Relaxed structures: BiTa on amorphous HfO2

The learned potential PET-MAD made the oxide and the electrode by melting and quenching. DFT then relaxed the atoms toward forces of 0.1 eV/Å.

A periodic stack of oxide and electrode (Bi23Hf42O84Ta22), relaxed in r2SCAN:
171
Lattice="10.5 0 0 0 10.5 0 0 0 27.3372" pbc="T T T"
Hf 3.604 5.851 0.06
Hf 5.038 0.394 0.215
O 8.434 3.219 0.172
O 0.927 2.419 0.811
O 6.526 9.448 0.751
Hf 6.778 7.378 0.897
O 10.205 7.784 1.132
O 5.634 5.569 1.276
O 8.613 0.878 1.47
O 0.15 4.848 1.501
O 3.167 7.168 1.616
O 1.36 10.152 1.637
O 3.173 4.685 1.76
O 4.186 9.803 1.76
Hf 9.84 9.702 1.927
O 5.646 1.383 2.048
Hf 1.606 3.572 2.405
O 8.125 6.54 2.351
Hf 10.121 6.333 2.722
O 5.848 7.697 2.718
Hf 2.651 8.985 2.67
O 8.107 8.944 2.82
Hf 4.465 6.048 2.942
Hf 6.202 9.889 2.877
Hf 8.661 2.02 3.203
O 2.608 2.031 3.32
O 0.624 8.014 3.426
O 0.065 2.737 3.456
Hf 4.55 2.026 3.598
O 9.908 0.25 3.694
O 7.771 3.653 3.793
O 4.749 4.121 3.789
O 1.318 5.112 3.909
O 7.298 0.794 4.083
O 3.53 7.566 4.074
O 4.652 0.073 4.169
Hf 7.569 7.385 4.2
O 9.094 5.96 4.527
O 1.964 9.959 4.471
Hf 0.927 1.342 4.808
O 5.716 6.292 4.945
O 6.562 9.07 4.936
O 9.254 2.05 5.424
O 9.105 8.457 5.365
Hf 0.67 8.633 5.365
Hf 8.802 4.117 5.523
O 5.124 2.203 5.602
Hf 8.581 10.467 5.553
Hf 5.418 4.252 5.7
O 1.817 2.831 5.804
Hf 1.645 4.792 5.849
Hf 3.922 7.284 5.954
Hf 5.493 10.483 6.033
O 1.883 7.18 6.166
O 0.113 10.436 6.196
O 3.749 5.204 6.397
O 7.179 4.386 6.55
O 10.394 4.716 6.603
O 4.434 8.979 6.782
O 7.22 0.241 6.93
Bi 4.662 1.359 9.316
Bi 1.738 9.352 9.291
Bi 3.232 5.615 9.782
Bi 0.251 6.361 9.89
Bi 1.353 2.336 10.162
Bi 8.262 10.459 10.162
Bi 6.232 3.73 10.41
Bi 5.534 8.661 10.754
Ta 3.228 0.198 11.584
Ta 2.535 7.899 11.739
Ta 0.288 10.173 11.755
Ta 3.817 3.01 11.914
Ta 5.989 1.137 12.111
Ta 1.436 4.728 12.11
Bi 8.838 1.901 12.584
Bi 8.311 5.584 12.639
Ta 10.268 7.723 12.616
Bi 4.191 5.779 12.934
Ta 7.867 9.173 12.87
Ta 1.281 1.966 13.2
Ta 4.945 9.384 13.507
Ta 2.14 9.652 13.928
Ta 4.023 1.451 14.167
Ta 10.405 4.348 14.335
Ta 1.525 6.546 14.267
Ta 10.027 10.297 14.483
Bi 6.1 3.482 14.617
Ta 2.713 3.977 14.919
Bi 6.626 7.323 14.986
Ta 9.489 7.396 15.199
Bi 6.862 0.263 15.274
Ta 3.699 7.48 15.467
Ta 1.743 1.275 15.857
Ta 3.93 9.991 16.265
Ta 1.257 8.762 16.483
Ta 1.295 6.114 16.902
Bi 9.014 4.739 16.98
Bi 4.468 2.242 17.174
Bi 9.777 0.508 17.415
Bi 4.174 5.475 17.651
Bi 1.314 3.396 17.81
Bi 5.563 8.29 17.978
Bi 9.249 7.663 18.169
Bi 2.299 10.426 18.724
Bi 1.626 7.368 19.366
O 5.159 1.723 20.228
O 8.241 0.279 20.445
O 5.779 9.107 20.624
O 10.48 5.147 21.011
Hf 6.405 0.369 21.087
O 7.469 6.646 21.059
O 4.604 6.826 21.19
O 3.063 4.245 21.265
Hf 1.148 3.587 21.431
Hf 9.858 0.144 21.533
O 10.229 2.126 21.739
Hf 4.409 2.58 21.769
O 2.482 1.924 21.91
O 1.272 9.978 21.949
Hf 9.037 6.052 22.018
Hf 6.128 7.738 22.015
O 9.579 8.521 22.147
O 5.39 4.335 22.359
O 6.566 1.907 22.497
Hf 3.841 5.702 22.546
O 4.547 0.54 22.728
O 8.495 4.268 22.895
Hf 0.991 8.166 22.94
O 2.021 6.436 22.995
O 6.85 9.681 23.003
Hf 2.636 0.379 23.2
O 9.378 0.44 23.415
O 0.864 3.724 23.384
Hf 6.737 3.639 23.61
O 10.194 6.431 23.736
O 7.726 7.111 23.659
O 4.851 7.216 23.784
O 2.742 8.94 23.758
Hf 9.711 2.514 23.87
Hf 8.613 9.01 24.14
O 3.232 4.497 24.235
Hf 6.187 0.699 24.335
O 5.037 2.475 24.434
O 0.188 8.898 24.588
O 7.833 2.199 24.678
Hf 1.289 5.317 24.657
O 2.179 1.361 24.894
O 9.725 4.223 25.167
O 6.876 4.729 25.276
Hf 8.599 6.036 25.258
Hf 3.937 8.225 25.271
O 7.687 10.281 25.439
Hf 3.442 2.98 25.564
O 4.885 10.063 25.556
O 10.239 1.852 25.896
O 2.534 6.767 25.862
O 8.791 7.952 25.908
O 1.854 4.137 26.339
O 0.062 6.096 26.313
O 2.091 9.311 26.501
Hf 0.332 8.137 26.558
O 4.62 4.144 26.75
Hf 8.43 1.165 26.768
O 6.377 1.732 26.795
O 5.014 7.283 26.812
Hf 1.425 0.691 26.931
Hf 10.388 3.854 27.082
O 10.033 10.1 27.149
O 3.363 1.483 27.17
Hf 6.629 4.2 27.2
O 7.763 5.902 27.176

A periodic stack of oxide and electrode (Bi23Hf42O84Ta22), relaxed in r2SCAN:
171
Lattice="10.5 0 0 0 10.5 0 0 0 26.7454" pbc="T T T"
O 0.286 1.42 0.039
Hf 5.113 3.612 0.041
O 6.285 9.277 0.202
O 8.871 8.506 0.339
Hf 7.2 0.571 0.448
O 4.216 1.724 0.431
O 6.791 2.481 0.85
Hf 2.072 7.979 0.899
O 0.606 6.262 0.952
O 3.41 9.573 1.004
O 3.452 3.968 1.394
O 8.871 0.386 1.647
O 1.921 1.505 1.765
O 9.092 3.708 1.848
O 6.466 7.305 1.844
O 3.699 7.139 1.881
Hf 5.073 8.855 1.85
Hf 10.377 1.9 1.956
O 5.72 4.533 1.964
O 0.922 8.981 2.101
O 6.135 0.081 2.253
Hf 9.49 8.923 2.313
Hf 3.698 2.1 2.388
Hf 10.293 5.315 2.595
Hf 7.17 3.39 2.73
O 8.949 6.897 2.657
Hf 3.823 5.33 2.797
O 0.603 3.444 3.186
O 1.832 5.755 3.361
O 0.074 0.741 3.666
O 5.596 2.181 3.695
O 3.345 0.616 3.766
Hf 7.097 7.039 3.758
O 8.023 9.056 3.812
O 8.171 1.946 3.943
O 3.31 3.483 3.967
O 7.736 4.953 4.005
O 5.483 8.609 3.976
Hf 6.826 0.38 4.177
O 5.169 5.86 4.318
O 0.065 8.51 4.289
O 10.356 5.548 4.743
Hf 1.663 10.286 4.704
O 2.667 8.435 4.789
Hf 1.479 3.914 4.912
Hf 1.302 6.967 5.238
Hf 9.666 1.488 5.364
O 1.704 1.998 5.441
Hf 3.973 1.771 5.472
O 8.092 7.108 5.595
O 5.499 0.303 5.661
Hf 4.397 8.972 5.684
O 8.219 0.137 5.797
Hf 9.307 8.804 5.775
O 9.731 3.407 5.928
Hf 8.504 5.074 5.886
O 2.507 5.463 5.927
O 0.208 10.38 6.128
Hf 4.79 5.361 6.22
O 3.104 10.491 6.262
O 4.316 3.386 6.516
O 6.7 4.915 6.632
O 4.693 7.355 6.732
O 0.152 7.603 6.692
Bi 1.038 2.994 8.668
Bi 9.655 0.643 9.02
Bi 9.884 5.478 9.093
Bi 7.171 2.365 9.214
Bi 3.802 2.732 9.926
Bi 2.877 6.051 9.865
Bi 8.1 8.583 9.975
Bi 6.677 5.46 10.283
Bi 1.177 8.659 10.265
Bi 5.511 10.496 11.03
Ta 1.125 1.223 11.1
Ta 9.08 3.551 11.422
Ta 1.358 4.14 11.655
Ta 9.519 6.556 11.766
Ta 8.409 0.835 11.909
Ta 6.247 2.908 11.969
Ta 4.119 4.834 12.314
Bi 5.098 7.447 12.447
Ta 10.257 9.311 12.739
Ta 3.533 2.202 12.814
Ta 7.548 8.823 12.825
Ta 1.373 6.705 13.019
Bi 2.681 9.856 12.955
Ta 7.314 5.459 13.26
Ta 0.256 1.864 13.437
Ta 10.103 4.676 13.834
Ta 6.073 0.797 13.883
Ta 8.1 2.736 14.057
Ta 5.389 3.763 14.614
Ta 2.241 3.905 14.571
Ta 9.151 7.335 14.641
Ta 8.743 0.073 14.79
Bi 3.611 6.434 15.165
Bi 0.902 9.008 15.621
Bi 3.565 1.396 15.693
Bi 6.428 8.81 15.674
Ta 8.073 5.025 15.834
Ta 0.741 5.819 15.962
Bi 10.178 2.738 16.37
Bi 6.802 2.052 16.692
Bi 5.726 5.361 17.515
Bi 8.85 9.464 17.539
Bi 2.744 4.042 17.617
Bi 9.241 6.356 18.158
Bi 1.902 6.933 18.324
O 6.484 0.301 20.073
O 8.401 3.268 20.119
O 1.358 2.944 20.2
O 5.178 3.082 20.522
Hf 3.202 2.433 20.577
O 4.223 8.47 20.661
O 3.425 0.587 20.898
O 10.458 0.684 20.852
Hf 6.951 2.045 20.891
O 4.524 5.674 20.924
O 1.704 6.404 21.013
O 7.132 6.891 21.017
Hf 8.062 5.162 21.079
Hf 10.19 2.661 21.223
O 9.997 4.891 21.333
Hf 5.1 10.103 21.271
O 9.488 8.041 21.592
Hf 3.396 7.098 21.732
Hf 10.343 9.814 22.179
O 8.46 1.722 22.288
O 6.982 3.959 22.305
Hf 4.946 4.396 22.251
Hf 0.217 6.538 22.282
O 3.33 3.062 22.447
O 5.87 1.28 22.501
O 1.477 8.53 22.484
Hf 7.625 7.874 22.672
O 5.917 9.075 22.895
O 0.548 2.783 23.07
O 8.512 6.019 23.08
O 3.369 5.399 23.223
O 8.604 9.644 23.254
O 5.838 5.891 23.608
O 3.754 7.881 23.723
O 0.965 5.504 23.805
Hf 7.188 1.71 23.99
Hf 2.161 3.784 24.024
O 0.365 10.451 24.096
Hf 7.44 4.824 24.503
O 10.438 7.72 24.512
Hf 1.975 8.721 24.461
O 8.63 3.185 24.557
O 6.057 3.232 24.776
Hf 10.346 2.081 24.933
Hf 4.258 6.154 24.926
O 7.463 8.171 24.857
Hf 5.29 9.285 24.863
O 2.076 1.99 25.044
O 3.427 10.07 25.049
Hf 9.345 9.304 25.186
O 6.152 0.548 25.273
O 8.612 0.758 25.502
O 3.626 4.32 25.511
O 0.523 3.948 25.633
Hf 0.192 5.895 25.7
O 2.266 7.02 25.741
O 8.647 5.868 25.894
O 5.061 7.616 26.027
O 6.133 5.389 26.139
O 1.202 9.391 26.277
Hf 2.355 0.733 26.572
Hf 7.136 7.227 26.648

A periodic stack of oxide and electrode (Bi23Hf42O84Ta22), relaxed in r2SCAN:
171
Lattice="10.5 0 0 0 10.5 0 0 0 27.1764" pbc="T T T"
O 6.136 0.365 0.013
Hf 7.724 6.255 0.001
O 0.878 0.158 0.229
Hf 2.558 9.54 0.153
Hf 0.9 3.747 0.358
O 7.568 2.503 0.637
Hf 5.744 9.037 0.927
O 9.43 5.561 1.155
O 4.53 2.309 1.319
O 10.034 2.612 1.26
O 6.906 4.92 1.338
O 1.613 5.592 1.277
Hf 9.926 0.347 1.569
O 4.182 5.614 1.554
O 9.618 8.759 1.574
Hf 6.331 1.384 1.731
O 7.152 7.466 1.663
O 3.856 10.164 1.659
O 2.197 3.229 1.893
O 1.842 8.626 1.912
Hf 0.349 7.174 1.961
Hf 8.502 3.791 2.064
O 7.135 10.012 2.136
O 4.868 7.986 2.48
O 1.145 0.739 2.672
Hf 5.877 6.093 2.683
Hf 3.203 1.637 2.843
Hf 2.844 4.92 3.033
O 7.978 1.958 3.05
Hf 8.094 8.612 3.272
Hf 3.222 8.62 3.429
O 5.22 1.065 3.484
O 1.955 6.823 3.519
O 9.613 7.131 3.649
O 9.526 10.218 3.665
O 9.639 4.232 3.752
O 6.953 4.477 3.836
O 3.833 3.294 3.924
O 4.442 5.915 4.124
O 3.066 0.013 4.229
O 7.021 7.113 4.2
Hf 0.908 0.229 4.591
Hf 8.218 1.017 4.775
O 1.676 2.141 4.828
O 1.734 4.732 4.848
Hf 8.482 5.699 4.769
O 7.192 9.807 4.816
O 1.316 8.781 5.039
O 4.623 8.633 5.143
Hf 5.108 0.162 5.232
O 9.98 1.418 5.617
Hf 0.089 3.509 5.583
Hf 1.311 6.776 5.554
O 6.592 1.687 5.7
Hf 6.385 3.708 5.728
Hf 3.135 3.175 5.917
Hf 4.972 6.721 5.92
O 8.493 3.694 5.992
O 10.051 5.709 6.05
O 4.048 1.49 6.294
O 4.659 4.467 6.323
O 7.002 5.641 6.281
O 3.067 6.729 6.324
O 1.543 3.569 7.143
Ta 8.574 4.781 7.882
Bi 8.172 7.854 8.613
Bi 9.768 1.71 8.779
Bi 6.5 2.684 8.754
Ta 0.653 4.279 8.781
Bi 0.931 7.247 8.781
Bi 5.067 7.821 8.828
Ta 6.464 5.434 9.85
Bi 3.569 4.503 9.948
Ta 9.274 5.855 10.441
Ta 8.542 3.36 10.77
Bi 3.122 1.494 11.341
Bi 3.117 8.499 11.287
Bi 6.318 0.143 11.449
Ta 0.734 3.201 11.381
Ta 1.547 5.919 11.389
Ta 6.654 7.619 11.54
Bi 9.762 0.644 11.704
Ta 5.645 3.097 11.733
Ta 4.684 5.936 12.429
Bi 9.762 7.921 12.399
Ta 7.576 5.146 12.563
Ta 10.345 5.054 13.263
Ta 7.969 2.381 13.417
Ta 2.89 4.032 13.412
Ta 5.079 8.616 13.629
Ta 5.08 1.353 13.914
Ta 2.084 7.055 13.855
Bi 2.575 10.111 14.055
Bi 0.402 2.353 14.364
Ta 5.889 4.001 14.463
Bi 7.479 10.056 14.533
Ta 6.903 6.779 14.622
Ta 4.109 5.987 15.332
Ta 8.694 4.437 15.414
Bi 9.839 7.292 15.495
Ta 1.323 4.999 15.703
Bi 3.568 2.776 16.078
Bi 7.006 2.051 16.472
Bi 2.715 8.294 16.659
Bi 5.828 8.401 16.827
Bi 6.362 5.267 17.345
Bi 10.425 2.836 17.449
Bi 2.906 5.518 18.079
Bi 9.814 5.6 18.119
O 4.062 3.738 20.702
O 0.773 6.155 20.722
O 3.866 7.357 20.777
O 1.054 2.453 21.025
O 0.592 9.599 20.974
O 6.396 5.627 21.137
O 9.14 4.102 21.3
O 6.306 2.15 21.44
Hf 0.616 4.307 21.521
Hf 4.275 5.533 21.542
O 8.825 7.771 21.593
Hf 0.317 7.761 21.695
Hf 0.305 0.814 21.848
Hf 7.34 3.913 21.935
O 6.119 9.265 21.861
O 3.396 0.372 22.028
O 8.865 0.835 22.093
Hf 4.351 2.392 22.121
Hf 3.986 8.801 22.095
Hf 7.063 7.32 22.183
Hf 6.94 0.539 22.641
O 2.515 4.957 22.561
O 2.068 8.296 22.882
O 5.215 4.173 23.017
O 5.001 6.971 23.07
O 7.704 5.51 23.387
O 0.287 4.078 23.515
O 5.234 1.151 23.579
O 0.01 6.796 23.582
O 1.146 0.928 23.674
O 7.469 2.92 23.816
O 3.22 2.657 24.054
O 7.14 8.087 24.081
O 4.299 9.234 24.121
Hf 3.229 0.5 24.183
Hf 2.122 4.377 24.449
O 7.553 0.17 24.564
Hf 9.494 5.309 24.611
Hf 6.302 4.42 24.716
Hf 1.299 7.891 24.743
O 10.176 9.342 24.702
O 2.84 6.413 24.975
Hf 5.31 7.74 24.958
O 2.04 9.688 25.301
Hf 0.254 0.798 25.534
O 9.495 2.29 25.474
Hf 8.39 9.033 25.462
O 9.08 7.039 25.845
Hf 7.624 1.779 25.862
O 5.718 2.891 25.854
O 8.02 4.638 25.908
O 0.579 4.967 25.865
O 5.666 5.944 25.91
O 3.65 0.635 26.231
O 1.622 2.389 26.225
O 3.097 4.36 26.427
O 6.775 8.216 26.537
Hf 3.932 2.511 26.63
O 8.919 0.149 26.771
O 1.526 7.669 26.845
O 4.179 8.135 26.858
Hf 3.091 6.281 27.071

A periodic stack of oxide and electrode (Bi23Hf42O84Ta22), relaxed in r2SCAN:
171
Lattice="10.5 0 0 0 10.5 0 0 0 27.7343" pbc="T T T"
O 9.642 1.158 0.242
Hf 6.159 5.086 0.206
Hf 0.599 7.337 0.177
O 9.29 9.181 0.203
O 4.912 1.122 0.262
Hf 3.481 2.683 0.379
Hf 3.851 7.892 0.634
O 1.455 2.321 0.661
Hf 7.701 7.946 0.809
O 9.085 3.881 0.974
O 0.864 5.35 1.14
O 7.389 0.588 1.201
O 9.515 7.039 1.415
O 5.761 8.461 1.532
O 5.973 3.573 1.581
O 2.071 7.479 1.604
O 3.542 9.661 1.568
O 4.41 6.149 1.669
O 7.126 6.118 1.804
O 0.982 10.294 1.798
Hf 5.409 0.097 1.941
Hf 7.75 2.554 1.947
O 3.264 3.971 1.922
Hf 9.482 10.306 2.08
O 3.726 1.573 2.397
Hf 9.501 5.296 2.438
O 8.101 8.906 2.618
Hf 2.308 5.674 2.669
O 9.038 1.431 3.135
Hf 2.529 0.094 3.172
O 6.228 1.724 3.269
O 8.209 3.947 3.345
O 0.552 4.262 3.266
Hf 5.658 6.438 3.256
Hf 4.587 3.22 3.427
O 4.775 10.137 3.867
O 3.782 6.871 4.043
O 8.916 6.417 4.141
O 10.039 9.686 4.128
O 1.435 1.421 4.225
O 1.179 6.521 4.25
O 5.891 4.728 4.283
O 2.97 4.402 4.407
O 6.254 7.801 4.626
Hf 8.195 8.416 4.551
Hf 1.169 3.292 4.81
O 2.491 9.359 4.84
O 4.401 2.266 5.138
O 7.615 10.25 5.144
Hf 9.188 1.07 5.2
Hf 5.812 0.907 5.291
O 9.706 3.02 5.335
Hf 7.745 4.008 5.272
Hf 4.424 8.616 5.391
Hf 2.671 6.093 5.757
Hf 10.154 6.214 5.848
Hf 0.675 9.188 5.776
O 7.376 2.162 5.898
O 9.417 8.107 6.125
O 1.069 4.769 6.264
O 10.438 0.313 6.548
O 8.545 5.229 6.516
O 5.102 10.037 6.515
O 1.301 7.419 6.599
O 4.011 7.198 6.666
Bi 2.98 3.859 8.361
Bi 5.126 1.729 8.964
Bi 10.076 3.031 9.262
Bi 7.031 4.829 9.307
Bi 0.157 6.481 9.311
Bi 2.655 9.544 10.062
Bi 10.106 10.323 10.143
Ta 2.169 2.007 10.482
Bi 4.428 6.697 10.492
Bi 6.834 9.945 10.705
Ta 4.492 3.775 11.056
Ta 1.738 4.609 11.081
Ta 8.511 7.519 11.083
Ta 7.242 2.628 11.319
Ta 9.332 4.882 11.509
Ta 4.495 0.877 11.817
Ta 0.559 7.482 12.046
Ta 10.221 2.286 12.237
Ta 6.689 5.419 12.185
Ta 1.419 0.054 12.739
Ta 3.244 8.457 12.801
Ta 9.103 9.551 12.843
Ta 6.161 8.199 13.048
Ta 2.688 2.594 13.07
Ta 3.95 5.591 13.237
Ta 7.071 0.962 13.48
Ta 5.397 3.224 13.655
Ta 8.824 6.665 13.775
Ta 8.204 3.762 13.921
Bi 0.771 4.768 13.926
Ta 4.517 0.01 14.32
Bi 9.697 1.172 14.934
Ta 6.34 5.9 14.891
Bi 0.626 8.413 14.884
Bi 3.875 7.663 15.507
Bi 7.498 8.94 15.508
Bi 2.319 1.455 15.781
Bi 6.641 2.133 16.183
Bi 4.082 4.24 16.226
Bi 8.725 5.121 16.546
Bi 4.471 10.289 17.228
Bi 6.121 6.005 17.802
Bi 9.918 2.382 18.338
Bi 1.482 10.47 18.558
Bi 2.079 2.703 19.663
O 8.913 2.116 20.335
O 0.368 9.814 21.023
Hf 10.46 1.207 21.435
O 8.035 4.875 21.592
O 0.784 6.365 21.739
Hf 7.846 2.986 21.897
O 3.147 4.814 21.885
O 5.844 2.941 22.031
O 6.186 9.971 22.003
O 5.802 6.663 22.228
Hf 0.247 8.198 22.186
O 3.36 8.331 22.225
O 8.744 8.203 22.256
O 8.701 0.875 22.549
O 3.411 1.167 22.483
Hf 3.993 3.164 22.671
O 10.065 3.164 22.652
Hf 3.95 6.471 22.725
Hf 7.671 6.372 22.813
Hf 4.389 9.945 22.8
Hf 0.837 4.887 23.055
O 0.707 0.945 23.292
Hf 7.64 9.713 23.298
O 2.103 3.292 23.83
O 9.62 5.701 23.858
O 7.758 2.817 23.999
O 0.837 8.484 23.998
O 4.572 4.53 24.173
Hf 9.624 1.891 24.335
O 2.173 6.02 24.263
O 7.505 7.908 24.359
Hf 2.269 1.413 24.497
O 6.997 5.363 24.471
O 5.765 9.756 24.49
O 4.258 7.279 24.623
O 3.187 10.027 24.567
O 4.51 1.97 24.659
O 8.678 0.147 24.991
Hf 6.149 3.324 25.115
Hf 2.373 8.228 25.194
Hf 8.71 5.301 25.643
O 0.582 1.342 25.722
Hf 6 7.815 25.661
O 9.784 3.533 25.751
Hf 3.462 5.303 25.805
Hf 4.827 0.383 26.064
O 6.62 1.476 26.134
O 2.897 1.149 26.592
O 4.29 8.939 26.637
O 2.244 4.035 26.742
O 7.297 4.061 26.654
O 10.311 5.933 26.688
O 4.744 3.856 26.85
O 2.488 6.867 26.828
O 1.319 9.053 26.819
Hf 8.083 0.274 26.902
O 4.987 6.399 26.894
O 7.499 6.645 26.931
O 6.847 9.206 26.955
Hf 1.067 0.5 27.496
Hf 0.368 3.838 27.508

A periodic stack of oxide and electrode (Bi23Hf42O84Ta22), relaxed in r2SCAN:
171
Lattice="10.5 0 0 0 10.5 0 0 0 27.8529" pbc="T T T"
Hf 5.91 3.501 0.045
Hf 1.136 0.935 0.271
O 7.873 4.773 0.578
Hf 10.392 8.145 0.635
O 9.687 1.648 0.727
Hf 7.791 0.713 0.759
O 5.78 1.575 1.023
O 1.256 9.624 1.182
O 0.02 4.19 1.312
O 9.027 9.484 1.319
O 1.481 7.201 1.586
O 6.848 6.87 1.684
O 2.419 4.871 1.827
O 3.994 9.103 1.769
O 5.642 4.19 1.935
O 6.695 9.736 1.902
O 1.328 1.823 2.142
O 9.575 6.959 2.088
O 7.843 2.526 2.236
Hf 7.428 5.012 2.607
Hf 9.868 2.688 2.662
Hf 0.793 5.591 2.729
Hf 8.034 8.241 2.772
Hf 2.274 8.659 2.81
Hf 5.652 2.406 2.983
O 4.039 0.934 3.069
Hf 5.272 9.847 3.302
O 9.312 4.557 3.487
Hf 2.356 1.81 3.822
O 1.5 10.233 3.872
O 1.143 3.615 3.995
O 7.753 6.425 4.021
O 4.053 3.105 4.143
O 1.492 7.164 4.12
O 6.412 0.96 4.223
O 9.411 1.523 4.214
O 3.893 8.648 4.231
O 6.741 3.753 4.348
O 9.115 9.1 4.291
O 6.518 8.606 4.399
Hf 10.418 10.496 5.156
Hf 8.708 5.369 5.456
O 1.283 1.608 5.636
Hf 7.656 2.019 5.585
O 0.212 5.519 5.72
Hf 4.811 3.916 5.8
O 5.307 5.809 5.794
Hf 4.813 7.7 5.803
Hf 7.82 8.835 6.014
O 9.044 3.453 6.126
Hf 0.972 3.597 6.059
Hf 1.206 7.326 6.132
O 8.481 0.267 6.345
O 2.864 3.948 6.396
O 0.364 9.036 6.447
O 8.604 7.09 6.478
O 6.084 2.659 6.65
O 3.048 7.603 6.643
O 6.078 8.647 6.948
Bi 1.893 5.905 8.961
Bi 9.168 5.422 9.121
Bi 0.675 3.182 9.24
Bi 5.892 5.776 10.037
Bi 0.554 8.198 11.216
Bi 4.068 8.161 11.171
Ta 0.567 5.28 11.535
Bi 6.567 3.147 11.675
Bi 7.402 8.362 11.832
Ta 8.393 5.666 11.961
Bi 3.224 4.324 12.225
Bi 3.553 0.742 12.318
Bi 9.935 2.762 12.454
Ta 5.541 5.825 13.211
Ta 2.546 7.092 13.419
Ta 5.35 9.372 13.631
Ta 9.796 7.043 13.895
Bi 0.754 9.722 13.986
Bi 7.688 0.756 14.204
Ta 7.881 4.152 14.201
Ta 5.22 2.602 14.333
Ta 0.746 4.844 14.261
Ta 7.168 7.472 14.737
Bi 2.17 2.337 14.94
Ta 3.419 5.03 15.156
Ta 3.3 10.204 15.3
Ta 4.442 7.649 15.677
Ta 9.824 2.606 15.787
Ta 1.473 7.289 15.868
Ta 5.976 5.195 15.973
Ta 9.011 5.494 16.297
Ta 5.718 10.278 16.271
Bi 9.277 8.553 16.423
Ta 7.231 2.638 16.497
Ta 4.344 2.955 16.91
Ta 1.225 4.496 16.872
Bi 6.583 7.445 17.83
Bi 9.271 0.739 18.024
Bi 3.075 8.981 18.036
Bi 1.987 1.567 18.151
Bi 3.7 5.564 18.234
Bi 9.268 3.75 18.642
Ta 6.417 4.284 18.637
Bi 0.369 6.804 18.558
Bi 5.783 1.382 18.868
O 6.85 4.957 20.485
O 2.512 1.609 21.188
O 0.258 5.894 21.438
Hf 6.883 6.776 21.527
O 4.932 6.91 21.565
O 8.613 7.862 21.635
O 9.184 3.512 21.727
O 7.41 1.232 21.806
O 2.006 8.34 21.815
O 10.3 9.823 21.8
Hf 7.262 3.3 21.917
Hf 1.76 10.418 21.923
O 5.173 2.649 21.988
O 6.421 9.207 21.988
O 3.86 9.987 21.957
Hf 0.086 7.699 22.113
Hf 0.347 4.213 22.441
Hf 5.538 0.564 22.495
O 2.481 4.537 22.507
Hf 8.306 9.882 22.613
Hf 3.251 2.68 22.672
Hf 3.962 8.132 22.676
O 7.143 5.512 22.982
O 1.026 2.325 23.116
O 4.132 1.266 23.911
O 7.368 3.174 23.902
O 1.663 10.339 23.908
O 9.199 0.733 24.041
O 6.709 0.286 24.124
O 0.192 7.744 24.117
O 0.437 5.111 24.22
O 8.232 8.707 24.217
O 2.804 7.308 24.285
O 4.62 5.468 24.39
O 4.996 8.55 24.392
Hf 2.555 5.172 24.488
Hf 0.352 1.394 24.762
O 2.852 3.217 24.838
Hf 6.544 4.888 24.826
Hf 7.69 1.714 25.341
Hf 1.595 8.814 25.311
O 6.629 6.945 25.423
Hf 6.754 9.124 25.427
O 9.531 2.616 25.641
Hf 9.886 6.448 25.622
O 5.804 2.947 25.747
Hf 4.489 7.038 25.833
Hf 4.076 1.885 25.899
O 8.323 5.09 25.938
O 5.289 0.253 26.281
O 0.681 10.494 26.283
O 2.91 5.727 26.447
O 3.225 8.617 26.546
O 0.681 7.711 26.635
O 7.813 0.003 26.678
O 0.279 5.197 26.878
O 5.624 5.335 26.929
O 8.805 7.518 27.097
O 1.126 2.749 27.153
O 5.71 8.22 27.228
O 7.652 2.494 27.297
O 3.053 0.781 27.403
Hf 9.487 3.674 27.406
O 3.884 3.288 27.524
Hf 7.142 6.554 27.567
Hf 4.343 9.744 27.736
Hf 2.157 4.398 27.817
